Relaxed surfaces of Ti9O2N4 (P-3c1)

Miller indices refer to the conventional cell with roughly a = 5.2 Å, c = 14.5 Å. A slab's termination, or an adsorbate's site, needn't be the most stable one. Unless it was free, the lattice is the bulk crystal's, which may come from another functional.

A (11-23) slab with H added as an adsorbate (1 H, 32 N, 16 O and 72 Ti atoms), relaxed in RPBE with the first 78 atoms held:
121
Lattice="9.0539 0 0 4.5269 16.5595 0 0 0 23.8327" pbc="T T F"
O 9.011 4.294 6.271
N 5.978 15.327 6.327
N 7.483 9.782 6.407
O 4.488 0.817 6.987
N 2.993 6.312 7
N 10.539 11.831 6.985
N 7.529 0.958 7.102
Ti 8.918 2.541 7.109
N 6.027 6.46 7.103
Ti 7.431 7.994 7.142
O 4.512 12.006 7.059
Ti 3.032 2.35 7.244
Ti 6.013 2.25 7.194
Ti 4.45 7.767 7.156
Ti 10.687 7.857 7.226
Ti 11.957 13.294 7.186
Ti 9.145 13.382 7.214
Ti 5.914 13.595 7.158
Ti 1.507 4.92 7.428
Ti 4.523 5.017 7.437
Ti 7.548 5.042 7.377
Ti 2.986 10.479 7.441
Ti 9.072 10.46 7.391
Ti 6.028 10.573 7.372
Ti 7.502 15.943 7.421
Ti 10.559 16.009 7.448
Ti 4.524 16.103 7.352
N 1.487 2.961 8.308
O 9.056 8.5 8.322
N 7.541 14.006 8.283
O 4.53 3.107 8.397
N 3.032 8.627 8.428
N 10.557 14.159 8.416
Ti 1.494 1.133 9.306
Ti 4.533 1.095 9.334
Ti 7.538 1.133 9.318
Ti 3.026 6.622 9.313
Ti 6.095 6.639 9.334
Ti 9.012 6.618 9.345
Ti 7.482 12.189 9.326
Ti 10.601 12.167 9.322
N 6.045 10.611 9.442
Ti 4.565 12.162 9.363
N 7.541 5.099 9.454
N 1.496 5.259 9.549
O 9.034 10.756 9.537
O 4.519 16.153 9.457
N 7.516 16.296 9.555
Ti 2.954 3.715 9.706
Ti 9.095 3.73 9.673
Ti 4.545 9.208 9.689
Ti 7.564 9.215 9.74
Ti 10.545 9.208 9.719
Ti 6.084 14.727 9.695
Ti 8.996 14.743 9.675
Ti 12.068 14.687 9.739
Ti 6.06 3.677 9.751
N 6.046 1.72 10.619
O 4.547 7.259 10.637
N 12.083 12.765 10.627
O 9.034 1.875 10.696
N 7.535 7.415 10.714
N 6.024 12.929 10.706
Ti 1.573 5.42 11.626
Ti 7.521 5.457 11.582
Ti 6.04 11.007 11.594
Ti 12.024 10.966 11.638
Ti 4.508 16.485 11.644
Ti 7.563 16.485 11.614
Ti 10.544 16.479 11.593
Ti 4.486 5.404 11.659
Ti 9.112 10.951 11.657
N 3.031 3.876 11.784
N 10.592 9.397 11.778
O 9.074 14.938 11.796
N 6.04 4.035 11.878
O 4.535 9.541 11.875
N 12.063 15.083 11.891
Ti 1.501 2.512 12.02
Ti 4.569 2.516 11.987
Ti 7.486 2.496 11.998
Ti 3.029 8.003 12.023
Ti 6.042 7.999 12.001
Ti 9.046 8.035 11.994
Ti 4.486 13.534 11.964
Ti 7.508 13.529 12.011
Ti 10.628 13.503 12.009
N 1.495 0.51 12.904
O 9.045 6.028 12.937
N 7.549 11.539 12.912
O 4.526 0.636 13.011
N 3.041 6.179 13.026
N 10.573 11.694 13.057
Ti 9.056 4.119 13.897
Ti 3.019 4.217 13.905
Ti 7.552 9.695 13.886
Ti 10.577 9.749 13.881
Ti 6.066 15.218 13.891
Ti 9.028 15.238 13.943
Ti 6.032 4.089 13.955
Ti 4.533 9.593 13.975
Ti 12.073 15.123 13.959
Ti 2.895 1.281 14.105
Ti 10.543 6.789 14.083
Ti 7.565 6.894 14.133
Ti 8.967 12.314 14.11
Ti 6.159 12.398 14.144
Ti 6.152 1.136 14.191
Ti 9.132 1.369 14.177
N 7.554 2.674 14.231
Ti 4.663 6.593 14.215
N 6.041 8.199 14.212
Ti 12.234 12.122 14.157
N 1.534 2.826 14.333
O 9.098 8.325 14.346
O 4.544 13.694 14.269
N 7.569 13.87 14.352
N 10.618 15.907 14.933
O 4.571 4.845 15.06
N 3.068 10.361 15.166
H 3.034 10.26 16.188

A (11-23) slab with OH added as an adsorbate (1 H, 32 N, 17 O and 72 Ti atoms), relaxed in RPBE with the first 78 atoms held:
122
Lattice="9.0539 0 0 4.5269 16.5595 0 0 0 23.8327" pbc="T T F"
O 9.011 4.294 6.271
N 5.978 15.327 6.327
N 7.483 9.782 6.407
O 4.488 0.817 6.987
N 2.993 6.312 7
N 10.539 11.831 6.985
N 7.529 0.958 7.102
Ti 8.918 2.541 7.109
N 6.027 6.46 7.103
Ti 7.431 7.994 7.142
O 4.512 12.006 7.059
Ti 3.032 2.35 7.244
Ti 6.013 2.25 7.194
Ti 4.45 7.767 7.156
Ti 10.687 7.857 7.226
Ti 11.957 13.294 7.186
Ti 9.145 13.382 7.214
Ti 5.914 13.595 7.158
Ti 1.507 4.92 7.428
Ti 4.523 5.017 7.437
Ti 7.548 5.042 7.377
Ti 2.986 10.479 7.441
Ti 9.072 10.46 7.391
Ti 6.028 10.573 7.372
Ti 7.502 15.943 7.421
Ti 10.559 16.009 7.448
Ti 4.524 16.103 7.352
N 1.487 2.961 8.308
O 9.056 8.5 8.322
N 7.541 14.006 8.283
O 4.53 3.107 8.397
N 3.032 8.627 8.428
N 10.557 14.159 8.416
Ti 1.494 1.133 9.306
Ti 4.533 1.095 9.334
Ti 7.538 1.133 9.318
Ti 3.026 6.622 9.313
Ti 6.095 6.639 9.334
Ti 9.012 6.618 9.345
Ti 7.482 12.189 9.326
Ti 10.601 12.167 9.322
N 6.045 10.611 9.442
Ti 4.565 12.162 9.363
N 7.541 5.099 9.454
N 1.496 5.259 9.549
O 9.034 10.756 9.537
O 4.519 16.153 9.457
N 7.516 16.296 9.555
Ti 2.954 3.715 9.706
Ti 9.095 3.73 9.673
Ti 4.545 9.208 9.689
Ti 7.564 9.215 9.74
Ti 10.545 9.208 9.719
Ti 6.084 14.727 9.695
Ti 8.996 14.743 9.675
Ti 12.068 14.687 9.739
Ti 6.06 3.677 9.751
N 6.046 1.72 10.619
O 4.547 7.259 10.637
N 12.083 12.765 10.627
O 9.034 1.875 10.696
N 7.535 7.415 10.714
N 6.024 12.929 10.706
Ti 1.573 5.42 11.626
Ti 7.521 5.457 11.582
Ti 6.04 11.007 11.594
Ti 12.024 10.966 11.638
Ti 4.508 16.485 11.644
Ti 7.563 16.485 11.614
Ti 10.544 16.479 11.593
Ti 4.486 5.404 11.659
Ti 9.112 10.951 11.657
N 3.031 3.876 11.784
N 10.592 9.397 11.778
O 9.074 14.938 11.796
N 6.04 4.035 11.878
O 4.535 9.541 11.875
N 12.063 15.083 11.891
Ti 1.5 2.498 12.014
Ti 4.573 2.521 11.984
Ti 7.488 2.488 11.988
Ti 3.032 8.007 12.047
Ti 6.031 7.981 12.024
Ti 9.034 8.023 12.028
Ti 4.49 13.529 11.97
Ti 7.509 13.523 12.012
Ti 10.626 13.502 12.006
N 1.493 0.504 12.91
O 9.049 6.054 12.946
N 7.552 11.528 12.916
O 4.52 0.652 13.01
N 3.033 6.203 12.983
N 10.564 11.684 13.044
Ti 9.065 4.131 13.812
Ti 2.903 4.214 13.834
Ti 6.191 4.202 13.906
Ti 7.563 9.662 13.872
Ti 10.608 9.734 13.916
Ti 6.068 15.217 13.89
Ti 9.032 15.237 13.938
Ti 4.519 9.621 13.954
Ti 12.093 15.127 13.953
Ti 2.896 1.292 14.114
Ti 8.967 12.303 14.118
Ti 6.152 12.398 14.14
Ti 6.09 1.192 14.235
Ti 9.116 1.368 14.173
N 7.545 2.679 14.22
Ti 10.549 6.717 14.197
N 6.049 8.251 14.176
Ti 12.18 12.094 14.19
N 1.515 2.808 14.34
Ti 4.613 6.713 14.292
Ti 7.482 6.801 14.264
O 9.103 8.278 14.341
O 4.54 13.684 14.274
N 7.574 13.862 14.346
N 10.644 15.953 14.897
N 3.062 10.366 15.024
O 6.101 5.694 15.133
O 3.029 5.907 15.458
H 3.021 5.728 16.411

A (11-23) slab with OH added as an adsorbate (1 H, 32 N, 17 O and 72 Ti atoms), relaxed in RPBE with the first 78 atoms held:
122
Lattice="9.0539 0 0 4.5269 16.5595 0 0 0 23.8327" pbc="T T F"
O 9.011 4.294 6.271
N 5.978 15.327 6.327
N 7.483 9.782 6.407
O 4.488 0.817 6.987
N 2.993 6.312 7
N 10.539 11.831 6.985
N 7.529 0.958 7.102
Ti 8.918 2.541 7.109
N 6.027 6.46 7.103
Ti 7.431 7.994 7.142
O 4.512 12.006 7.059
Ti 3.032 2.35 7.244
Ti 6.013 2.25 7.194
Ti 4.45 7.767 7.156
Ti 10.687 7.857 7.226
Ti 11.957 13.294 7.186
Ti 9.145 13.382 7.214
Ti 5.914 13.595 7.158
Ti 1.507 4.92 7.428
Ti 4.523 5.017 7.437
Ti 7.548 5.042 7.377
Ti 2.986 10.479 7.441
Ti 9.072 10.46 7.391
Ti 6.028 10.573 7.372
Ti 7.502 15.943 7.421
Ti 10.559 16.009 7.448
Ti 4.524 16.103 7.352
N 1.487 2.961 8.308
O 9.056 8.5 8.322
N 7.541 14.006 8.283
O 4.53 3.107 8.397
N 3.032 8.627 8.428
N 10.557 14.159 8.416
Ti 1.494 1.133 9.306
Ti 4.533 1.095 9.334
Ti 7.538 1.133 9.318
Ti 3.026 6.622 9.313
Ti 6.095 6.639 9.334
Ti 9.012 6.618 9.345
Ti 7.482 12.189 9.326
Ti 10.601 12.167 9.322
N 6.045 10.611 9.442
Ti 4.565 12.162 9.363
N 7.541 5.099 9.454
N 1.496 5.259 9.549
O 9.034 10.756 9.537
O 4.519 16.153 9.457
N 7.516 16.296 9.555
Ti 2.954 3.715 9.706
Ti 9.095 3.73 9.673
Ti 4.545 9.208 9.689
Ti 7.564 9.215 9.74
Ti 10.545 9.208 9.719
Ti 6.084 14.727 9.695
Ti 8.996 14.743 9.675
Ti 12.068 14.687 9.739
Ti 6.06 3.677 9.751
N 6.046 1.72 10.619
O 4.547 7.259 10.637
N 12.083 12.765 10.627
O 9.034 1.875 10.696
N 7.535 7.415 10.714
N 6.024 12.929 10.706
Ti 1.573 5.42 11.626
Ti 7.521 5.457 11.582
Ti 6.04 11.007 11.594
Ti 12.024 10.966 11.638
Ti 4.508 16.485 11.644
Ti 7.563 16.485 11.614
Ti 10.544 16.479 11.593
Ti 4.486 5.404 11.659
Ti 9.112 10.951 11.657
N 3.031 3.876 11.784
N 10.592 9.397 11.778
O 9.074 14.938 11.796
N 6.04 4.035 11.878
O 4.535 9.541 11.875
N 12.063 15.083 11.891
Ti 1.5 2.51 12.019
Ti 4.571 2.516 11.986
Ti 7.486 2.499 11.999
Ti 3.037 8.004 12.011
Ti 6.048 7.986 12.027
Ti 9.047 8.021 12.02
Ti 4.487 13.53 11.971
Ti 7.507 13.524 12.01
Ti 10.627 13.502 12.01
N 1.491 0.506 12.904
N 7.552 11.533 12.913
O 4.525 0.637 13.008
O 9.065 6.036 12.958
N 3.04 6.17 13.019
N 10.568 11.687 13.051
Ti 9.066 4.13 13.881
Ti 3.035 4.183 13.882
Ti 7.545 9.684 13.876
Ti 10.596 9.743 13.889
Ti 6.067 15.212 13.891
Ti 9.031 15.233 13.941
Ti 6.05 4.102 13.953
Ti 4.551 9.63 13.953
Ti 12.078 15.116 13.96
Ti 2.894 1.27 14.102
Ti 7.545 6.885 14.137
Ti 8.962 12.308 14.119
Ti 6.145 12.393 14.14
Ti 6.151 1.143 14.192
Ti 9.13 1.375 14.178
N 7.555 2.679 14.231
Ti 10.643 6.779 14.229
Ti 12.198 12.079 14.189
N 1.534 2.824 14.325
Ti 4.529 6.678 14.341
N 6.015 8.178 14.251
O 9.074 8.299 14.321
O 4.537 13.682 14.273
N 7.567 13.861 14.347
N 10.623 15.913 14.922
O 4.582 4.807 15.012
N 3.056 10.315 15.013
O 2.917 7.177 15.681
H 2.948 8.083 16.043

A (11-23) slab (32 N, 16 O and 72 Ti atoms), relaxed in RPBE with the first 78 atoms held:
120
Lattice="9.0539 0 0 4.5269 16.5595 0 0 0 23.8327" pbc="T T F"
O 9.011 4.294 6.271
N 5.978 15.327 6.327
N 7.483 9.782 6.407
O 4.488 0.817 6.987
N 2.993 6.312 7
N 10.539 11.831 6.985
N 7.529 0.958 7.102
Ti 8.918 2.541 7.109
N 6.027 6.46 7.103
Ti 7.431 7.994 7.142
O 4.512 12.006 7.059
Ti 3.032 2.35 7.244
Ti 6.013 2.25 7.194
Ti 4.45 7.767 7.156
Ti 10.687 7.857 7.226
Ti 11.957 13.294 7.186
Ti 9.145 13.382 7.214
Ti 5.914 13.595 7.158
Ti 1.507 4.92 7.428
Ti 4.523 5.017 7.437
Ti 7.548 5.042 7.377
Ti 2.986 10.479 7.441
Ti 9.072 10.46 7.391
Ti 6.028 10.573 7.372
Ti 7.502 15.943 7.421
Ti 10.559 16.009 7.448
Ti 4.524 16.103 7.352
N 1.487 2.961 8.308
O 9.056 8.5 8.322
N 7.541 14.006 8.283
O 4.53 3.107 8.397
N 3.032 8.627 8.428
N 10.557 14.159 8.416
Ti 1.494 1.133 9.306
Ti 4.533 1.095 9.334
Ti 7.538 1.133 9.318
Ti 3.026 6.622 9.313
Ti 6.095 6.639 9.334
Ti 9.012 6.618 9.345
Ti 7.482 12.189 9.326
Ti 10.601 12.167 9.322
N 6.045 10.611 9.442
Ti 4.565 12.162 9.363
N 7.541 5.099 9.454
N 1.496 5.259 9.549
O 9.034 10.756 9.537
O 4.519 16.153 9.457
N 7.516 16.296 9.555
Ti 2.954 3.715 9.706
Ti 9.095 3.73 9.673
Ti 4.545 9.208 9.689
Ti 7.564 9.215 9.74
Ti 10.545 9.208 9.719
Ti 6.084 14.727 9.695
Ti 8.996 14.743 9.675
Ti 12.068 14.687 9.739
Ti 6.06 3.677 9.751
N 6.046 1.72 10.619
O 4.547 7.259 10.637
N 12.083 12.765 10.627
O 9.034 1.875 10.696
N 7.535 7.415 10.714
N 6.024 12.929 10.706
Ti 1.573 5.42 11.626
Ti 7.521 5.457 11.582
Ti 6.04 11.007 11.594
Ti 12.024 10.966 11.638
Ti 4.508 16.485 11.644
Ti 7.563 16.485 11.614
Ti 10.544 16.479 11.593
Ti 4.486 5.404 11.659
Ti 9.112 10.951 11.657
N 3.031 3.876 11.784
N 10.592 9.397 11.778
O 9.074 14.938 11.796
N 6.04 4.035 11.878
O 4.535 9.541 11.875
N 12.063 15.083 11.891
Ti 1.5 2.496 12.016
Ti 4.575 2.513 11.98
Ti 7.488 2.488 11.991
Ti 3.031 7.998 12.032
Ti 6.028 7.98 12.028
Ti 9.036 8.021 12.029
Ti 4.49 13.53 11.969
Ti 7.509 13.523 12.01
Ti 10.626 13.503 12.004
N 1.491 0.5 12.906
N 7.552 11.533 12.916
O 4.52 0.646 13.009
O 9.041 6.043 12.963
N 3.039 6.18 13.046
N 10.564 11.687 13.044
Ti 9.067 4.111 13.832
Ti 2.893 4.171 13.827
Ti 6.175 4.197 13.909
Ti 7.565 9.674 13.877
Ti 10.609 9.748 13.92
Ti 6.066 15.214 13.888
Ti 9.032 15.231 13.937
Ti 4.512 9.622 13.955
Ti 12.09 15.128 13.953
Ti 2.896 1.264 14.116
Ti 10.541 6.76 14.132
Ti 8.968 12.307 14.119
Ti 6.153 12.401 14.142
Ti 6.091 1.187 14.234
Ti 9.108 1.354 14.174
N 7.543 2.674 14.223
Ti 4.624 6.717 14.226
N 6.059 8.275 14.18
Ti 12.179 12.104 14.187
N 1.507 2.783 14.339
Ti 7.468 6.826 14.267
O 4.54 13.686 14.273
N 7.573 13.86 14.347
O 9.095 8.296 14.355
N 10.641 15.947 14.9
N 3.063 10.384 15.025
O 6.09 5.697 15.113

A (11-23) slab with H added as an adsorbate (1 H, 32 N, 16 O and 72 Ti atoms), relaxed in RPBE with the first 78 atoms held:
121
Lattice="9.0539 0 0 4.5269 16.5595 0 0 0 23.8327" pbc="T T F"
O 9.011 4.294 6.271
N 5.978 15.327 6.327
N 7.483 9.782 6.407
O 4.488 0.817 6.987
N 2.993 6.312 7
N 10.539 11.831 6.985
N 7.529 0.958 7.102
Ti 8.918 2.541 7.109
N 6.027 6.46 7.103
Ti 7.431 7.994 7.142
O 4.512 12.006 7.059
Ti 3.032 2.35 7.244
Ti 6.013 2.25 7.194
Ti 4.45 7.767 7.156
Ti 10.687 7.857 7.226
Ti 11.957 13.294 7.186
Ti 9.145 13.382 7.214
Ti 5.914 13.595 7.158
Ti 1.507 4.92 7.428
Ti 4.523 5.017 7.437
Ti 7.548 5.042 7.377
Ti 2.986 10.479 7.441
Ti 9.072 10.46 7.391
Ti 6.028 10.573 7.372
Ti 7.502 15.943 7.421
Ti 10.559 16.009 7.448
Ti 4.524 16.103 7.352
N 1.487 2.961 8.308
O 9.056 8.5 8.322
N 7.541 14.006 8.283
O 4.53 3.107 8.397
N 3.032 8.627 8.428
N 10.557 14.159 8.416
Ti 1.494 1.133 9.306
Ti 4.533 1.095 9.334
Ti 7.538 1.133 9.318
Ti 3.026 6.622 9.313
Ti 6.095 6.639 9.334
Ti 9.012 6.618 9.345
Ti 7.482 12.189 9.326
Ti 10.601 12.167 9.322
N 6.045 10.611 9.442
Ti 4.565 12.162 9.363
N 7.541 5.099 9.454
N 1.496 5.259 9.549
O 9.034 10.756 9.537
O 4.519 16.153 9.457
N 7.516 16.296 9.555
Ti 2.954 3.715 9.706
Ti 9.095 3.73 9.673
Ti 4.545 9.208 9.689
Ti 7.564 9.215 9.74
Ti 10.545 9.208 9.719
Ti 6.084 14.727 9.695
Ti 8.996 14.743 9.675
Ti 12.068 14.687 9.739
Ti 6.06 3.677 9.751
N 6.046 1.72 10.619
O 4.547 7.259 10.637
N 12.083 12.765 10.627
O 9.034 1.875 10.696
N 7.535 7.415 10.714
N 6.024 12.929 10.706
Ti 1.573 5.42 11.626
Ti 7.521 5.457 11.582
Ti 6.04 11.007 11.594
Ti 12.024 10.966 11.638
Ti 4.508 16.485 11.644
Ti 7.563 16.485 11.614
Ti 10.544 16.479 11.593
Ti 4.486 5.404 11.659
Ti 9.112 10.951 11.657
N 3.031 3.876 11.784
N 10.592 9.397 11.778
O 9.074 14.938 11.796
N 6.04 4.035 11.878
O 4.535 9.541 11.875
N 12.063 15.083 11.891
Ti 1.497 2.492 12.015
Ti 4.576 2.511 11.981
Ti 7.49 2.492 11.999
Ti 3.035 7.995 12.036
Ti 6.027 7.974 12.028
Ti 9.036 8.034 12.025
Ti 4.49 13.53 11.97
Ti 7.509 13.523 12.011
Ti 10.626 13.503 12.005
N 1.488 0.499 12.908
O 9.043 6.056 12.882
N 7.552 11.532 12.914
O 4.518 0.648 13.011
N 10.563 11.683 13.043
N 3.02 6.187 13.064
Ti 2.901 4.175 13.816
Ti 6.171 4.205 13.913
Ti 9.081 4.163 13.897
Ti 7.566 9.665 13.861
Ti 10.607 9.723 13.919
Ti 6.067 15.213 13.886
Ti 9.03 15.23 13.936
Ti 4.523 9.619 13.956
Ti 12.09 15.127 13.952
Ti 2.893 1.27 14.112
Ti 8.968 12.303 14.119
Ti 6.149 12.396 14.141
Ti 6.088 1.194 14.239
Ti 9.101 1.376 14.162
N 7.536 2.69 14.224
Ti 4.631 6.716 14.231
Ti 10.498 6.694 14.171
N 6.061 8.246 14.162
Ti 12.173 12.099 14.186
N 1.502 2.794 14.336
Ti 7.508 6.802 14.31
O 4.536 13.682 14.273
N 7.572 13.857 14.346
O 9.076 8.31 14.351
N 10.639 15.952 14.894
N 3.069 10.371 15.011
O 6.053 5.691 15.127
H 9.002 5.707 15.225

A (11-23) slab with H added as an adsorbate (1 H, 32 N, 16 O and 72 Ti atoms), relaxed in RPBE with the first 78 atoms held:
121
Lattice="9.0539 0 0 4.5269 16.5595 0 0 0 23.8327" pbc="T T F"
O 9.011 4.294 6.271
N 5.978 15.327 6.327
N 7.483 9.782 6.407
O 4.488 0.817 6.987
N 2.993 6.312 7
N 10.539 11.831 6.985
N 7.529 0.958 7.102
Ti 8.918 2.541 7.109
N 6.027 6.46 7.103
Ti 7.431 7.994 7.142
O 4.512 12.006 7.059
Ti 3.032 2.35 7.244
Ti 6.013 2.25 7.194
Ti 4.45 7.767 7.156
Ti 10.687 7.857 7.226
Ti 11.957 13.294 7.186
Ti 9.145 13.382 7.214
Ti 5.914 13.595 7.158
Ti 1.507 4.92 7.428
Ti 4.523 5.017 7.437
Ti 7.548 5.042 7.377
Ti 2.986 10.479 7.441
Ti 9.072 10.46 7.391
Ti 6.028 10.573 7.372
Ti 7.502 15.943 7.421
Ti 10.559 16.009 7.448
Ti 4.524 16.103 7.352
N 1.487 2.961 8.308
O 9.056 8.5 8.322
N 7.541 14.006 8.283
O 4.53 3.107 8.397
N 3.032 8.627 8.428
N 10.557 14.159 8.416
Ti 1.494 1.133 9.306
Ti 4.533 1.095 9.334
Ti 7.538 1.133 9.318
Ti 3.026 6.622 9.313
Ti 6.095 6.639 9.334
Ti 9.012 6.618 9.345
Ti 7.482 12.189 9.326
Ti 10.601 12.167 9.322
N 6.045 10.611 9.442
Ti 4.565 12.162 9.363
N 7.541 5.099 9.454
N 1.496 5.259 9.549
O 9.034 10.756 9.537
O 4.519 16.153 9.457
N 7.516 16.296 9.555
Ti 2.954 3.715 9.706
Ti 9.095 3.73 9.673
Ti 4.545 9.208 9.689
Ti 7.564 9.215 9.74
Ti 10.545 9.208 9.719
Ti 6.084 14.727 9.695
Ti 8.996 14.743 9.675
Ti 12.068 14.687 9.739
Ti 6.06 3.677 9.751
N 6.046 1.72 10.619
O 4.547 7.259 10.637
N 12.083 12.765 10.627
O 9.034 1.875 10.696
N 7.535 7.415 10.714
N 6.024 12.929 10.706
Ti 1.573 5.42 11.626
Ti 7.521 5.457 11.582
Ti 6.04 11.007 11.594
Ti 12.024 10.966 11.638
Ti 4.508 16.485 11.644
Ti 7.563 16.485 11.614
Ti 10.544 16.479 11.593
Ti 4.486 5.404 11.659
Ti 9.112 10.951 11.657
N 3.031 3.876 11.784
N 10.592 9.397 11.778
O 9.074 14.938 11.796
N 6.04 4.035 11.878
O 4.535 9.541 11.875
N 12.063 15.083 11.891
Ti 1.494 2.499 12.022
Ti 4.574 2.513 11.975
Ti 7.483 2.486 11.991
Ti 3.031 7.997 12.033
Ti 6.029 7.981 12.027
Ti 9.035 8.02 12.031
Ti 4.495 13.532 11.974
Ti 7.513 13.52 12.005
Ti 10.627 13.503 11.997
N 1.494 0.499 12.9
N 7.556 11.532 12.909
O 4.518 0.646 13.009
O 9.043 6.042 12.961
N 3.039 6.179 13.047
N 10.559 11.688 13.039
Ti 9.07 4.111 13.837
Ti 2.895 4.168 13.826
Ti 6.177 4.199 13.907
Ti 7.564 9.673 13.875
Ti 10.61 9.748 13.918
Ti 6.071 15.231 13.939
Ti 9.036 15.237 13.935
Ti 4.519 9.628 13.954
Ti 12.131 15.164 13.965
Ti 2.901 1.269 14.114
Ti 10.54 6.758 14.133
Ti 8.965 12.31 14.115
Ti 6.152 12.391 14.128
Ti 6.073 1.213 14.241
Ti 9.108 1.333 14.195
N 7.549 2.672 14.219
Ti 4.625 6.719 14.228
N 6.059 8.275 14.183
Ti 12.158 12.118 14.193
N 1.503 2.772 14.336
Ti 7.468 6.824 14.269
O 4.535 13.649 14.258
N 7.571 13.865 14.344
O 9.096 8.296 14.353
N 10.648 15.962 14.879
N 3.07 10.397 15.017
H 4.632 16.126 14.979
O 6.088 5.698 15.112

A (11-23) slab with H added as an adsorbate (1 H, 32 N, 16 O and 72 Ti atoms), relaxed in RPBE with the first 78 atoms held:
121
Lattice="9.0539 0 0 4.5269 16.5595 0 0 0 23.8327" pbc="T T F"
O 9.011 4.294 6.271
N 5.978 15.327 6.327
N 7.483 9.782 6.407
O 4.488 0.817 6.987
N 2.993 6.312 7
N 10.539 11.831 6.985
N 7.529 0.958 7.102
Ti 8.918 2.541 7.109
N 6.027 6.46 7.103
Ti 7.431 7.994 7.142
O 4.512 12.006 7.059
Ti 3.032 2.35 7.244
Ti 6.013 2.25 7.194
Ti 4.45 7.767 7.156
Ti 10.687 7.857 7.226
Ti 11.957 13.294 7.186
Ti 9.145 13.382 7.214
Ti 5.914 13.595 7.158
Ti 1.507 4.92 7.428
Ti 4.523 5.017 7.437
Ti 7.548 5.042 7.377
Ti 2.986 10.479 7.441
Ti 9.072 10.46 7.391
Ti 6.028 10.573 7.372
Ti 7.502 15.943 7.421
Ti 10.559 16.009 7.448
Ti 4.524 16.103 7.352
N 1.487 2.961 8.308
O 9.056 8.5 8.322
N 7.541 14.006 8.283
O 4.53 3.107 8.397
N 3.032 8.627 8.428
N 10.557 14.159 8.416
Ti 1.494 1.133 9.306
Ti 4.533 1.095 9.334
Ti 7.538 1.133 9.318
Ti 3.026 6.622 9.313
Ti 6.095 6.639 9.334
Ti 9.012 6.618 9.345
Ti 7.482 12.189 9.326
Ti 10.601 12.167 9.322
N 6.045 10.611 9.442
Ti 4.565 12.162 9.363
N 7.541 5.099 9.454
N 1.496 5.259 9.549
O 9.034 10.756 9.537
O 4.519 16.153 9.457
N 7.516 16.296 9.555
Ti 2.954 3.715 9.706
Ti 9.095 3.73 9.673
Ti 4.545 9.208 9.689
Ti 7.564 9.215 9.74
Ti 10.545 9.208 9.719
Ti 6.084 14.727 9.695
Ti 8.996 14.743 9.675
Ti 12.068 14.687 9.739
Ti 6.06 3.677 9.751
N 6.046 1.72 10.619
O 4.547 7.259 10.637
N 12.083 12.765 10.627
O 9.034 1.875 10.696
N 7.535 7.415 10.714
N 6.024 12.929 10.706
Ti 1.573 5.42 11.626
Ti 7.521 5.457 11.582
Ti 6.04 11.007 11.594
Ti 12.024 10.966 11.638
Ti 4.508 16.485 11.644
Ti 7.563 16.485 11.614
Ti 10.544 16.479 11.593
Ti 4.486 5.404 11.659
Ti 9.112 10.951 11.657
N 3.031 3.876 11.784
N 10.592 9.397 11.778
O 9.074 14.938 11.796
N 6.04 4.035 11.878
O 4.535 9.541 11.875
N 12.063 15.083 11.891
Ti 1.499 2.497 12.016
Ti 4.575 2.514 11.981
Ti 7.488 2.489 11.992
Ti 3.029 7.997 12.028
Ti 6.027 7.978 12.018
Ti 9.032 8.017 12.023
Ti 4.487 13.532 11.965
Ti 7.51 13.525 12.011
Ti 10.629 13.502 12.007
N 1.49 0.502 12.904
N 7.551 11.537 12.91
O 4.521 0.649 13.009
O 9.038 6.046 12.963
N 3.041 6.183 13.042
N 10.572 11.693 13.051
Ti 9.068 4.113 13.834
Ti 2.892 4.174 13.827
Ti 6.178 4.199 13.91
Ti 7.566 9.685 13.874
Ti 10.578 9.746 13.886
Ti 6.065 15.216 13.888
Ti 9.023 15.236 13.938
Ti 4.521 9.624 13.952
Ti 12.086 15.134 13.952
Ti 2.895 1.266 14.115
Ti 10.542 6.763 14.129
Ti 8.973 12.308 14.111
Ti 6.16 12.395 14.14
Ti 6.09 1.186 14.238
Ti 9.107 1.353 14.173
N 7.542 2.675 14.225
Ti 4.622 6.721 14.224
N 6.049 8.293 14.174
Ti 12.225 12.129 14.168
N 1.507 2.785 14.338
Ti 7.467 6.833 14.26
O 4.542 13.693 14.27
O 9.103 8.302 14.35
N 7.573 13.867 14.351
N 10.635 15.944 14.904
O 6.091 5.708 15.107
N 3.058 10.371 15.172
H 3.025 10.251 16.191
